Relaxed structures: Im-3m Na(100) on P63/mmc AuSn(10-11)

5 cells of Na(100) on 3 of AuSn(10-11), with [012] along [1-10-1]; the film is strained by +1.7% and −1.7% in the plane and +0.3% along its normal. The learned potential PET-MAD placed the film on the substrate, for up to three pairs of terminations. DFT then relaxed up to 6 Å on each side of the interface, with the rest of the substrate held and the rest of the film rigid, and the same atoms of each slab alone.

The interface (Au24Na30Sn24), relaxed in r2SCAN+rVV10:
78
Lattice="-6.5014 -6.7296 0 6.5014 -6.7296 0 0 0 35.84" pbc="T T F"
Sn -4.331 -5.435 6.708
Sn 0.004 -5.435 6.708
Sn 4.338 -5.435 6.708
Au 0.009 -10.283 7.016
Au -2.158 -3.554 7.016
Au 2.176 -3.554 7.016
Sn -2.158 -8.651 7.086
Sn 2.177 -8.651 7.086
Sn 0.009 -1.921 7.086
Au 0.001 -12.888 8.433
Au -2.167 -6.159 8.433
Au 2.168 -6.159 8.433
Sn 0.002 -10.399 9.813
Sn -2.165 -3.669 9.813
Sn 2.17 -3.669 9.813
Au -2.166 -8.562 9.997
Au 2.168 -8.562 9.997
Au 0.001 -1.832 9.997
Sn -4.332 -6.694 10.207
Sn 0.002 -6.694 10.207
Sn 4.337 -6.694 10.207
Au -2.167 -10.917 11.581
Au 2.167 -10.917 11.581
Au 0 -4.187 11.581
Sn -2.163 -8.395 12.883
Sn 2.164 -8.399 12.877
Sn 0.01 -1.676 12.895
Au -4.335 -6.527 13.119
Au 0.005 -6.52 13.113
Au 4.338 -6.542 13.091
Sn -0.001 -11.429 13.414
Sn -2.169 -4.692 13.406
Sn 2.178 -4.68 13.407
Au -4.308 -8.877 14.701
Au 0.006 -8.902 14.658
Au 4.315 -8.894 14.678
Sn 0.014 -6.316 15.935
Sn 4.336 -6.306 15.903
Sn -4.329 -6.296 15.959
Au -0.003 -11.218 16.437
Sn -2.11 -9.352 16.428
Sn 2.128 -9.398 16.417
Au -2.175 -4.464 16.393
Au 2.209 -4.461 16.383
Sn -0.004 -2.675 16.37
Au 2.191 -6.961 17.7
Au -0.052 -0.291 17.71
Au -2.116 -6.894 17.752
Na -4.283 -8.695 18.507
Na 4.254 -8.936 18.617
Na 0 -8.735 18.791
Na 4.429 -5.054 18.779
Na 0.23 -4.858 18.752
Na -4.548 -5.059 18.92
Na 2.311 -6.908 20.735
Na -1.893 -6.307 20.699
Na -0.088 -1.064 20.682
Na -3.027 -9.64 21.359
Na -2.92 -3.111 22.559
Na 0.715 -4.328 22.75
Na -0.118 -8.549 22.859
Na 4.953 -5.608 22.899
Na -4.302 -6.842 23.049
Na 0.975 -11.059 24.901
Na -2.926 -9.714 24.901
Na 2.275 -7.022 24.901
Na -1.626 -5.676 24.901
Na -0.325 -1.638 24.901
Na 3.577 -9.711 26.966
Na -0.324 -8.365 26.966
Na -4.225 -7.019 26.966
Na 4.877 -5.674 26.966
Na 0.976 -4.328 26.966
Na 0.982 -11.056 29.126
Na -2.919 -9.71 29.126
Na 2.282 -7.018 29.126
Na -1.619 -5.672 29.126
Na -0.319 -1.634 29.126

The strained slab of Im-3m Na(100) alone (Na30), relaxed in r2SCAN+rVV10:
30
Lattice="-6.5014 -6.7296 0 6.5014 -6.7296 0 0 0 24" pbc="T T F"
Na 3.587 -9.708 6.746
Na -0.301 -8.375 6.735
Na -4.207 -7.016 6.734
Na 4.887 -5.685 6.735
Na 0.982 -4.33 6.738
Na 0.978 -11.067 8.9
Na -2.917 -9.723 8.892
Na 2.283 -7.019 8.897
Na -1.616 -5.678 8.898
Na -0.313 -1.64 8.899
Na 3.579 -9.717 10.957
Na -0.321 -8.376 10.959
Na -4.219 -7.029 10.96
Na 4.878 -5.683 10.962
Na 0.981 -4.333 10.963
Na 0.981 -11.066 13.041
Na -2.92 -9.72 13.041
Na 2.282 -7.028 13.041
Na -1.619 -5.682 13.041
Na -0.319 -1.644 13.041
Na 3.583 -9.717 15.107
Na -0.318 -8.371 15.107
Na -4.219 -7.026 15.107
Na 4.883 -5.68 15.107
Na 0.982 -4.334 15.107
Na 0.988 -11.062 17.266
Na -2.913 -9.716 17.266
Na 2.288 -7.024 17.266
Na -1.613 -5.678 17.266
Na -0.313 -1.64 17.266

The interface (Au24Na30Sn24), relaxed in r2SCAN+rVV10:
78
Lattice="-6.5014 -6.7296 0 6.5014 -6.7296 0 0 0 35.84" pbc="T T F"
Au -4.337 -8.034 6.573
Au -0.002 -8.034 6.573
Au 4.332 -8.034 6.573
Sn -4.335 -5.537 7.367
Sn 0 -5.537 7.367
Sn 4.334 -5.537 7.367
Au 0 -10.588 7.682
Au -2.167 -3.858 7.682
Au 2.168 -3.858 7.682
Sn -2.168 -8.804 8.017
Sn 2.166 -8.804 8.017
Sn -0.001 -2.074 8.017
Au -0.004 -12.919 9.27
Au -2.171 -6.189 9.27
Au 2.163 -6.189 9.27
Sn 0.001 -10.412 10.598
Sn -2.166 -3.682 10.598
Sn 2.168 -3.682 10.598
Au -2.167 -8.571 10.815
Au 2.167 -8.571 10.815
Au 0 -1.841 10.815
Sn -4.335 -6.712 11.048
Sn -0.001 -6.712 11.048
Sn 4.333 -6.712 11.048
Au -2.167 -10.917 12.371
Au 2.167 -10.917 12.371
Au 0 -4.187 12.371
Sn 2.117 -8.408 13.731
Sn -0.008 -1.637 13.661
Sn -2.142 -8.416 13.758
Au -0.008 -6.555 13.988
Au -4.354 -6.483 13.969
Au 4.328 -6.467 13.968
Sn -2.158 -4.718 14.147
Sn 2.142 -4.658 14.089
Sn 0.006 -11.332 14.227
Au 4.336 -8.925 15.348
Au -4.369 -8.883 15.431
Au 0.03 -8.915 15.677
Sn -4.539 -6.386 16.806
Sn 4.154 -6.37 16.774
Sn -0.143 -6.319 16.85
Au 2.018 -4.641 16.911
Au -2.344 -4.703 17.047
Sn -0.108 -2.788 17.098
Au -0.151 -11.423 17.164
Sn -2.315 -9.59 17.214
Sn 2.389 -9.326 17.3
Na 0.021 -8.906 19.011
Na 6.065 -7.158 19.094
Na -2.414 -6.982 19.056
Na 2.051 -6.413 19.169
Na 1.96 -2.666 19.475
Na -4.588 -4.788 19.662
Na -0.875 -4.232 19.741
Na -1.837 -11.184 20.144
Na 3.215 -8.621 21.113
Na -0.291 -7.22 21.821
Na -3.425 -8.371 22.768
Na 5.961 -7.211 22.773
Na 2.216 -5.337 22.77
Na 0.521 -10.284 22.93
Na -2.131 -4.543 23.068
Na -2.023 -11.217 25.049
Na 3.179 -8.525 25.049
Na -0.722 -7.179 25.049
Na -4.623 -5.833 25.049
Na 0.578 -3.142 25.049
Na 0.579 -9.869 27.114
Na -3.322 -8.523 27.114
Na 5.78 -7.177 27.114
Na 1.879 -5.831 27.114
Na -2.022 -4.485 27.114
Na -2.016 -11.213 29.274
Na 3.185 -8.521 29.274
Na -0.716 -7.175 29.274
Na -4.617 -5.83 29.274
Na 0.585 -3.138 29.274
